Relaxed surfaces of SrPd5 (P6/mmm)

Miller indices refer to the conventional cell with roughly a = 5.4 Å, c = 4.4 Å. A slab's termination, or an adsorbate's site, needn't be the most stable one. Unless it was free, the lattice is the bulk crystal's, which may come from another functional.

A (11-20) slab (25 Pd and 5 Sr atoms), relaxed in r2SCAN:
30
Lattice="4.388 0 0 0 9.3757 0 0 0 28.9326" pbc="T T F"
Pd 2.194 7.035 7.825
Pd 0 6.142 9.041
Sr 0 9.273 9.096
Pd 0 3.191 9.226
Pd 2.194 4.665 9.189
Pd 2.194 2.299 10.341
Pd 2.194 7.044 10.451
Pd 2.194 0.018 11.734
Pd 0 1.58 11.694
Sr 0 4.724 11.791
Pd 0 7.856 11.819
Pd 2.194 2.352 13.092
Pd 2.194 7.051 13.124
Sr 0 0.054 14.466
Pd 0 3.136 14.466
Pd 2.194 4.695 14.466
Pd 0 6.289 14.466
Pd 2.194 2.352 15.841
Pd 2.194 7.051 15.808
Sr 0 4.724 17.142
Pd 0 7.856 17.114
Pd 2.194 0.018 17.199
Pd 0 1.58 17.239
Pd 2.194 7.044 18.481
Pd 2.194 2.299 18.592
Pd 0 3.191 19.706
Pd 2.194 4.665 19.744
Sr 0 9.273 19.837
Pd 0 6.142 19.892
Pd 2.194 7.035 21.108

A (0001) slab (20 Pd and 4 Sr atoms), relaxed in r2SCAN with the first 12 atoms held:
24
Lattice="5.413 0 0 -2.7065 4.6878 0 0 0 30.7579" pbc="T T F"
Sr 0 0 12.088
Pd 2.707 1.563 12.088
Pd 0 3.125 12.088
Pd 2.707 0 14.282
Pd -1.353 2.344 14.282
Pd 1.353 2.344 14.282
Sr 0 0 16.476
Pd 2.707 1.563 16.476
Pd 0 3.125 16.476
Pd 2.707 0 18.67
Pd -1.353 2.344 18.67
Pd 1.353 2.344 18.67
Pd 2.707 1.563 7.661
Pd 0 3.125 7.661
Sr 0 0 7.984
Pd 2.707 0 9.893
Pd -1.353 2.344 9.893
Pd 1.353 2.344 9.893
Pd 2.707 1.563 20.835
Pd 0 3.125 20.835
Sr 0 0 21.009
Pd 2.707 0 23.019
Pd -1.353 2.344 23.019
Pd 1.353 2.344 23.019

A (10-11) slab (50 Pd and 10 Sr atoms), relaxed in r2SCAN with the first 32 atoms held:
60
Lattice="6.9682 0 0 2.7632 9.9761 0 0 0 31.4177" pbc="T T F"
Pd 0.661 0.278 11.971
Pd 5.526 5.267 11.971
Pd 2.042 2.329 13.039
Sr 5.526 2.329 13.039
Pd 7.959 4.823 13.039
Sr 3.424 7.317 13.039
Pd 6.908 7.317 13.039
Pd 5.857 9.811 13.039
Pd 3.424 4.38 14.107
Pd 8.29 9.368 14.107
Pd 0.991 0.418 14.641
Pd 5.857 5.406 14.641
Pd 3.424 1.443 15.175
Pd 8.29 6.431 15.175
Pd 5.857 1 16.243
Sr 1.321 3.494 16.243
Pd 4.805 3.494 16.243
Pd 3.754 5.988 16.243
Pd 2.703 8.482 16.243
Sr 6.187 8.482 16.243
Pd 1.321 0.557 17.311
Pd 6.187 5.545 17.311
Pd 3.754 1.582 17.845
Pd 8.62 6.57 17.845
Pd 6.187 2.608 18.378
Pd 4.085 7.596 18.378
Pd 1.652 2.165 19.446
Sr 4.085 4.659 19.446
Pd 7.569 4.659 19.446
Pd 6.517 7.153 19.446
Pd 5.466 9.647 19.446
Sr 8.95 9.647 19.446
Pd 2.639 6.99 7.913
Pd 7.263 3.081 8.304
Pd 5.171 8.041 8.292
Pd 2.625 4.234 8.826
Pd 7.635 8.895 8.805
Sr 2.81 1.19 9.716
Pd 6.187 1.148 9.804
Pd 5.136 3.617 9.831
Sr 7.534 6.105 9.878
Pd 4.139 6.15 9.907
Pd 3.097 8.667 9.883
Pd 7.624 3.158 10.904
Pd 5.538 8.255 10.893
Pd 7.955 9.239 11.445
Pd 3.077 4.223 11.451
Pd 4.073 1.72 20.518
Pd 1.933 6.694 20.567
Pd 4.402 7.73 20.976
Pd 6.552 2.762 21.086
Pd 2.088 3.829 21.52
Pd 6.849 8.725 21.675
Sr 1.8 0.852 22.486
Sr 6.738 5.67 22.529
Pd 5.486 0.822 22.571
Pd 4.446 3.347 22.605
Pd 3.451 5.827 22.628
Pd 2.36 8.366 22.622
Pd 4.904 7.951 23.517

A (21-31) slab (70 Pd and 14 Sr atoms), relaxed in r2SCAN:
84
Lattice="10.3111 0 0 -4.6276 13.1456 0 0 0 26.9006" pbc="T T F"
Pd 6.07 10.768 7.83
Pd 6.473 6.113 8.186
Pd 4.138 12.574 8.18
Pd 6.275 0.149 8.547
Pd 3.935 6.702 8.543
Pd 1.05 0.127 8.637
Sr 5.111 3.32 8.618
Sr 2.9 9.836 8.625
Pd -1.264 6.686 8.651
Pd 3.625 0.593 9.174
Pd 1.308 7.145 9.162
Pd 1.802 2.534 9.357
Pd -0.511 9.089 9.395
Pd -2.232 11.135 9.539
Pd 0.023 4.586 9.646
Sr 8.983 1.743 10.13
Sr 6.635 8.387 10.127
Pd 0.297 11.58 10.138
Pd 2.602 4.997 10.152
Pd 7.74 4.962 10.162
Pd 5.452 11.573 10.269
Pd 5.17 5.612 10.69
Pd 2.854 12.174 10.709
Pd 5.593 0.917 10.993
Pd 3.267 7.493 10.998
Pd 3.711 2.799 11.248
Pd 1.4 9.405 11.262
Sr 2.297 0.091 11.837
Pd 1.152 3.402 11.801
Pd 6.292 3.399 11.787
Sr -0.014 6.707 11.827
Pd -1.177 10.023 11.813
Pd 3.977 9.975 11.83
Pd 8.893 3.939 12.313
Pd 6.564 10.512 12.406
Pd 7.019 5.864 12.617
Pd 4.701 12.444 12.666
Pd 7.479 1.237 12.881
Pd 5.167 7.793 12.878
Sr 3.742 5.064 13.448
Pd -0.264 1.786 13.45
Pd 4.892 1.786 13.45
Pd -2.578 8.359 13.45
Pd 2.578 8.359 13.45
Sr 1.414 11.653 13.453
Pd 2.304 2.335 14.02
Pd -0.011 8.924 14.022
Pd 0.455 4.273 14.235
Pd -1.864 10.853 14.283
Pd -1.408 6.205 14.494
Pd -3.738 12.778 14.587
Pd 3.491 0.173 15.113
Pd 8.631 0.17 15.099
Sr 7.486 3.481 15.064
Pd 1.178 6.742 15.071
Pd 6.333 6.694 15.087
Sr 5.17 10.011 15.073
Pd 3.756 7.312 15.639
Pd 6.072 0.773 15.652
Pd 4.19 2.655 15.908
Pd 1.889 9.224 15.903
Pd 2.301 4.543 16.191
Pd -0.014 11.105 16.21
Pd -0.297 5.144 16.632
Pd 2.554 11.72 16.749
Pd -2.585 11.755 16.738
Sr 0.8 1.829 16.771
Pd 4.858 5.138 16.763
Sr -1.48 8.33 16.774
Pd 5.133 12.131 17.254
Pd 7.387 5.582 17.361
Pd 7.981 1.038 17.544
Pd 5.667 7.629 17.506
Pd 6.158 2.979 17.727
Pd 3.847 9.572 17.738
Sr 4.672 0.252 18.282
Pd 8.733 3.445 18.264
Sr 2.256 6.881 18.276
Pd 6.42 10.031 18.25
Pd 3.508 3.423 18.354
Pd 1.221 10.015 18.358
Pd 1.017 4.143 18.72
Pd -1.318 10.604 18.714
Pd -0.914 5.949 19.07
